Relaxed structures from a DFT study of Ge on Si's site next to N on O's site in SiO2 (P3221)

They can include metastable forms, forms that only their symmetry keeps from distorting, and reference structures, such as a clean host or a free molecule. Many lattices were held, and may come from another functional. Learned potentials proposed many of the starting structures, and made any amorphous part.

A supercell with the defect (1 Ge, 1 N, 95 O and 47 Si atoms, net moment 1 μB), relaxed in HSE06:
144
Lattice="-12.2981 4.2602 0 -2.4596 -12.7805 0 7.3788 4.2602 10.8321" pbc="T T T"
Si -6.057 -10.524 0.002
Si -8.515 -6.272 0.018
Ge -13.448 -6.2 0.001
Si -10.999 -2.019 0.001
Si -8.54 2.254 0.006
O -4.598 -10.297 0.646
O -7.057 -6.01 0.645
O -2.17 -6.024 0.625
O -11.869 -5.907 0.64
O -4.628 -1.78 0.646
O -12.003 2.497 0.638
O -7.084 2.502 0.642
O -9.549 -1.768 0.651
O -2.167 -2.505 1.149
O -9.486 -6.777 1.204
O -4.612 -6.757 1.163
O -12.007 -2.508 1.158
O -7.087 -2.503 1.155
O -9.546 1.756 1.164
O -4.614 1.778 1.16
O -2.143 -11.046 1.295
Si -3.633 -10.778 1.848
Si -10.949 -6.503 1.824
Si -6.064 -6.515 1.812
Si -1.17 -6.53 1.787
Si -8.537 -2.257 1.808
Si -3.62 -2.272 1.805
Si -11.003 2 1.803
Si -6.072 2.01 1.799
O -11.547 -7.877 2.413
O -1.677 -7.92 2.425
O 0.771 -3.639 2.447
O -6.588 0.628 2.441
O -6.588 -7.895 2.454
O -9.045 -3.636 2.462
O -4.124 -3.65 2.468
O -1.715 0.629 2.481
O -3.592 -9.639 2.99
O -10.872 -5.429 3.026
O -5.998 -5.401 2.977
O -1.096 -5.411 2.951
O -3.56 -1.152 2.965
O -8.459 -1.131 2.96
O 1.364 -1.134 2.955
O -6.007 3.13 2.958
Si -7.526 -8.519 3.609
Si -2.611 -8.517 3.599
Si -9.952 -4.262 3.64
Si -5.068 -4.26 3.626
Si -0.16 -4.274 3.601
Si -7.521 0.009 3.602
Si -2.64 -0.014 3.631
Si -10.001 4.275 3.587
O -3.513 -7.341 4.218
O -8.456 1.148 4.248
O -8.461 -7.382 4.258
O -10.894 -3.13 4.285
O -6.006 -3.116 4.261
O -1.092 -3.137 4.257
O -3.581 1.113 4.288
O 1.364 1.141 4.256
O -9.052 3.653 4.733
O -1.684 -9.14 4.763
O -8.998 -4.866 4.791
O -4.155 -4.879 4.806
O 0.777 -4.895 4.757
O -6.581 -0.611 4.757
O -1.698 -0.642 4.78
O -4.136 3.628 4.765
Si -8.524 -6.268 5.423
Si -3.612 -6.267 5.412
Si 1.307 -6.258 5.428
Si -6.082 -1.991 5.415
Si -1.165 -2.018 5.417
Si -8.54 2.28 5.394
Si -3.636 2.251 5.429
Si 1.292 2.261 5.414
O -7.09 2.543 6.043
O -7.068 -6.061 6.074
O -2.174 -6.01 6.084
O -4.627 -1.759 6.068
O 0.285 -1.762 6.064
O -9.552 -1.725 6.093
O -2.183 2.483 6.078
O 2.743 2.502 6.065
O -4.614 -6.852 6.533
O 0.29 -6.76 6.575
O -7.096 -2.47 6.57
O -2.167 -2.522 6.577
O 2.751 -2.476 6.552
O -4.648 1.772 6.59
O 0.283 1.762 6.569
O -7.09 6.027 6.568
Si -6.057 -6.617 7.199
Si -1.157 -6.515 7.231
Si -3.619 -2.267 7.218
Si -8.539 -2.24 7.243
Si 1.304 -2.248 7.217
Si -6.111 2.014 7.211
Si -1.165 1.994 7.23
Si 3.756 2.007 7.218
O -6.664 0.63 7.814
O -4.149 4.792 7.83
O -1.676 -7.895 7.876
O 3.233 -7.89 7.859
O -4.144 -3.653 7.855
O 0.794 -3.63 7.867
O -1.672 0.61 7.881
O 3.245 0.627 7.87
O -5.928 -5.539 8.387
O -1.07 -5.398 8.391
O 3.821 -5.395 8.42
O -3.543 -1.159 8.388
O 1.377 -1.13 8.378
O -6.048 3.1 8.403
O -1.084 3.117 8.386
O 3.832 3.125 8.377
Si 2.313 -8.521 9.022
Si -5.065 -4.33 8.991
Si -0.128 -4.26 9.031
Si -2.604 -0.02 9.038
Si 2.301 0.017 9.028
Si -7.58 0.061 9.016
Si -5.081 4.228 9.023
Si -0.152 4.26 9.031
N -6.189 -3.137 9.495
O 3.764 -3.045 9.612
O 1.379 -7.391 9.683
O -1.067 -3.133 9.692
O -3.542 1.119 9.678
O 1.354 1.159 9.652
O -5.989 5.393 9.66
O -1.09 5.401 9.673
O -4.148 -4.879 10.2
O 0.819 -4.883 10.179
O -1.673 -0.643 10.197
O 3.219 -0.577 10.217
O -6.63 -0.418 10.232
O -4.141 3.617 10.18
O 0.78 3.648 10.198
O 5.713 3.628 10.172
Si 3.744 -1.974 10.822
Si 6.221 2.248 10.822
Si 1.295 2.26 10.83
